Relaxed structures: Fm-3m LiF(100) on Pnma PrScO3(100)

6 cells of LiF(100) on 1 of PrScO3(100), with [011] along [001]; the film is strained by +0.0% and −4.5% in the plane and +1.7% along its normal. The learned potential PET-MAD placed the film on the substrate, for up to three pairs of terminations. DFT then relaxed up to 6 Å on each side of the interface, with the rest of the substrate held and the rest of the film rigid, and the same atoms of each slab alone.

The interface (54 F, 54 Li, 42 O, 14 Pr and 14 Sc atoms), relaxed in r2SCAN+rVV10:
178
Lattice="5.6084 0 0 0 8.0379 0 0 0 51.2" pbc="T T F"
O 3.661 0.114 6.744
O 3.662 3.905 6.74
O 0.492 2.012 7.358
Pr 2.896 6.031 7.437
Sc 5.443 0.099 7.687
Sc 5.44 3.925 7.686
O 5.229 6.031 7.728
Pr 2.772 2.014 7.797
O 1.619 4.414 8.799
O 1.619 7.642 8.8
O 4.505 0.393 9.412
O 4.503 3.623 9.412
Pr 0.098 6.029 10.213
O 2.242 2.011 10.308
Sc 2.77 0.016 10.515
Sc 2.769 4.005 10.516
O 3.337 6.03 10.649
Pr 5.54 2.01 10.848
O 1.121 4.461 11.709
O 1.121 7.596 11.709
O 3.925 0.442 12.278
O 3.925 3.577 12.278
Pr 2.726 6.028 13.132
O 0.584 2.01 13.232
Sc 0 0 13.445
Sc 0 4.019 13.445
O 5.025 6.028 13.658
Pr 2.883 2.01 13.757
O 1.683 4.461 14.611
O 1.683 7.596 14.611
O 4.488 0.442 15.181
O 4.488 3.577 15.181
Pr 0.079 6.028 16.035
O 2.221 2.01 16.134
Sc 2.804 0 16.347
Sc 2.804 4.019 16.347
O 3.388 6.028 16.56
Pr 5.53 2.01 16.66
O 1.121 4.461 17.514
O 1.121 7.596 17.514
O 3.925 0.442 18.083
O 3.925 3.577 18.083
Pr 2.726 6.028 18.937
O 0.584 2.01 19.036
Sc 0 0 19.249
Sc 0 4.019 19.249
O 5.025 6.028 19.462
Pr 2.883 2.01 19.562
O 1.683 4.461 20.416
O 1.683 7.596 20.416
O 4.475 0.441 20.977
O 4.473 3.598 20.977
Pr 0.071 6.005 21.798
O 2.233 2.009 21.961
Sc 2.825 0.008 22.158
Sc 2.804 4.014 22.171
O 3.379 6.031 22.374
Pr 5.512 2.033 22.478
O 1.09 7.592 23.247
O 1.078 4.428 23.276
O 3.947 0.465 23.929
O 3.94 3.569 23.909
O 0.537 1.993 24.83
Pr 2.792 6.032 24.754
Sc 0.143 7.949 24.942
Sc 0.088 4.075 25.057
O 5.029 6.04 25.344
Pr 2.776 2.05 25.397
O 1.865 4.257 25.992
O 1.865 7.833 25.958
F 4.753 3.342 26.881
Li 1.79 4.836 27.777
Li 1.696 7.472 27.8
Li 4.434 4.932 27.856
F 3.119 0.831 28.17
F 0.295 6.041 28.245
F 3.104 6.152 28.156
F 0.217 0.887 28.274
Li 4.358 2.181 28.35
Li 4.498 7.473 28.336
F 2.761 3.382 28.449
Li 1.697 1.929 28.548
Li 0.278 6.086 30.189
Li 3.015 6.085 30.205
Li 0.234 0.722 30.334
F 4.456 2.128 30.302
Li 3.004 3.49 30.323
F 4.461 4.752 30.28
F 4.449 7.45 30.28
F 1.657 7.465 30.321
Li 3.054 0.724 30.376
F 1.592 2.083 30.394
F 1.608 4.768 30.421
Li 0.23 3.48 30.558
Li 1.632 7.433 32.334
F 0.224 0.751 32.361
F 3.048 0.752 32.355
Li 1.641 2.083 32.391
Li 4.43 2.089 32.391
F 0.222 3.431 32.415
F 3.042 3.431 32.373
Li 1.645 4.801 32.375
Li 4.427 4.799 32.376
F 0.226 6.114 32.378
F 3.047 6.117 32.366
Li 4.447 7.43 32.357
Li 0.233 0.753 34.394
Li 3.038 0.753 34.394
F 1.636 2.093 34.394
F 4.44 2.093 34.394
Li 0.233 3.432 34.394
Li 3.038 3.432 34.394
F 1.636 4.772 34.394
F 4.44 4.772 34.394
Li 0.233 6.112 34.394
Li 3.038 6.112 34.394
F 1.636 7.451 34.394
F 4.44 7.451 34.394
F 0.233 0.753 36.411
F 3.038 0.753 36.411
Li 1.636 2.093 36.411
Li 4.44 2.093 36.411
F 0.233 3.432 36.411
F 3.038 3.432 36.411
Li 1.636 4.772 36.411
Li 4.44 4.772 36.411
F 0.233 6.112 36.411
F 3.038 6.112 36.411
Li 1.636 7.451 36.411
Li 4.44 7.451 36.411
Li 0.233 0.753 38.428
Li 3.038 0.753 38.428
F 1.636 2.093 38.428
F 4.44 2.093 38.428
Li 0.233 3.432 38.428
Li 3.038 3.432 38.428
F 1.636 4.772 38.428
F 4.44 4.772 38.428
Li 0.233 6.112 38.428
Li 3.038 6.112 38.428
F 1.636 7.451 38.428
F 4.44 7.451 38.428
F 0.233 0.753 40.446
F 3.038 0.753 40.446
Li 1.636 2.093 40.446
Li 4.44 2.093 40.446
F 0.233 3.432 40.446
F 3.038 3.432 40.446
Li 1.636 4.772 40.446
Li 4.44 4.772 40.446
F 0.233 6.112 40.446
F 3.038 6.112 40.446
Li 1.636 7.451 40.446
Li 4.44 7.451 40.446
Li 0.236 0.753 42.472
Li 3.04 0.753 42.472
F 1.638 2.092 42.466
F 4.442 2.092 42.466
Li 0.236 3.433 42.472
Li 3.04 3.433 42.472
F 1.638 4.772 42.466
F 4.442 4.772 42.466
Li 0.236 6.112 42.472
Li 3.04 6.112 42.472
F 1.638 7.451 42.466
F 4.442 7.451 42.466
Li 1.637 2.09 44.435
Li 4.441 2.09 44.435
Li 1.637 4.769 44.435
Li 4.441 4.769 44.435
Li 1.637 7.448 44.435
Li 4.441 7.448 44.435
F 0.238 0.753 44.517
F 3.042 0.753 44.517
F 0.238 3.432 44.517
F 3.042 3.432 44.517
F 0.238 6.112 44.517
F 3.042 6.112 44.517

The strained slab of Fm-3m LiF(100) alone (54 F and 54 Li atoms), relaxed in r2SCAN+rVV10:
108
Lattice="5.6084 0 0 0 8.0379 0 0 0 30.24" pbc="T T F"
F 0.24 0.748 7.025
F 3.044 0.749 7.025
F 0.24 3.428 7.024
F 3.044 3.428 7.025
F 0.24 6.107 7.025
F 3.044 6.107 7.025
Li 1.642 2.088 7.083
Li 4.447 2.088 7.083
Li 1.642 4.766 7.083
Li 4.446 4.767 7.083
Li 1.643 7.446 7.084
Li 4.446 7.447 7.082
Li 0.239 0.749 9.055
Li 3.043 0.749 9.054
F 1.642 2.089 9.066
F 4.446 2.089 9.066
Li 0.24 3.428 9.056
Li 3.044 3.428 9.054
F 1.642 4.768 9.066
F 4.446 4.768 9.066
Li 0.239 6.108 9.052
Li 3.043 6.108 9.057
F 1.642 7.447 9.066
F 4.446 7.447 9.066
F 3.043 0.75 11.084
F 0.239 0.75 11.084
Li 1.641 2.09 11.085
Li 4.444 2.089 11.084
F 0.239 3.429 11.084
F 3.043 3.429 11.084
Li 1.64 4.769 11.084
Li 4.445 4.769 11.085
F 0.239 6.109 11.084
F 3.043 6.108 11.084
Li 1.64 7.448 11.084
Li 4.445 7.448 11.085
Li 0.238 0.751 13.103
Li 3.042 0.751 13.103
F 1.64 2.091 13.103
F 4.444 2.091 13.103
Li 0.238 3.43 13.103
Li 3.042 3.43 13.103
F 1.64 4.77 13.103
F 4.444 4.77 13.103
Li 0.238 6.11 13.103
Li 3.042 6.11 13.103
F 1.64 7.449 13.103
F 4.444 7.449 13.103
F 0.238 0.751 15.12
F 3.042 0.751 15.12
Li 1.64 2.091 15.12
Li 4.444 2.091 15.12
F 0.238 3.43 15.12
F 3.042 3.43 15.12
Li 1.64 4.77 15.12
Li 4.444 4.77 15.12
F 0.238 6.11 15.12
F 3.042 6.11 15.12
Li 1.64 7.449 15.12
Li 4.444 7.449 15.12
Li 0.238 0.751 17.138
Li 3.042 0.751 17.138
F 1.64 2.091 17.138
F 4.444 2.091 17.138
Li 0.238 3.43 17.138
Li 3.042 3.43 17.138
F 1.64 4.77 17.138
F 4.444 4.77 17.138
Li 0.238 6.11 17.138
Li 3.042 6.11 17.138
F 1.64 7.449 17.138
F 4.444 7.449 17.138
F 0.238 0.751 19.155
F 3.042 0.751 19.155
Li 1.64 2.091 19.155
Li 4.444 2.091 19.155
F 0.238 3.43 19.155
F 3.042 3.43 19.155
Li 1.64 4.77 19.155
Li 4.444 4.77 19.155
F 0.238 6.11 19.155
F 3.042 6.11 19.155
Li 1.64 7.449 19.155
Li 4.444 7.449 19.155
Li 0.24 0.751 21.182
Li 3.045 0.751 21.182
F 1.642 2.09 21.176
F 4.447 2.09 21.176
Li 0.24 3.431 21.182
Li 3.045 3.431 21.182
F 1.642 4.77 21.176
F 4.447 4.77 21.176
Li 0.24 6.11 21.182
Li 3.045 6.11 21.182
F 1.642 7.449 21.176
F 4.447 7.449 21.176
Li 1.641 2.088 23.145
Li 4.446 2.088 23.145
Li 1.641 4.767 23.145
Li 4.446 4.767 23.145
Li 1.641 7.446 23.145
Li 4.446 7.446 23.145
F 0.242 0.751 23.226
F 3.046 0.751 23.226
F 0.242 3.43 23.226
F 3.046 3.43 23.226
F 0.242 6.109 23.226
F 3.046 6.109 23.226
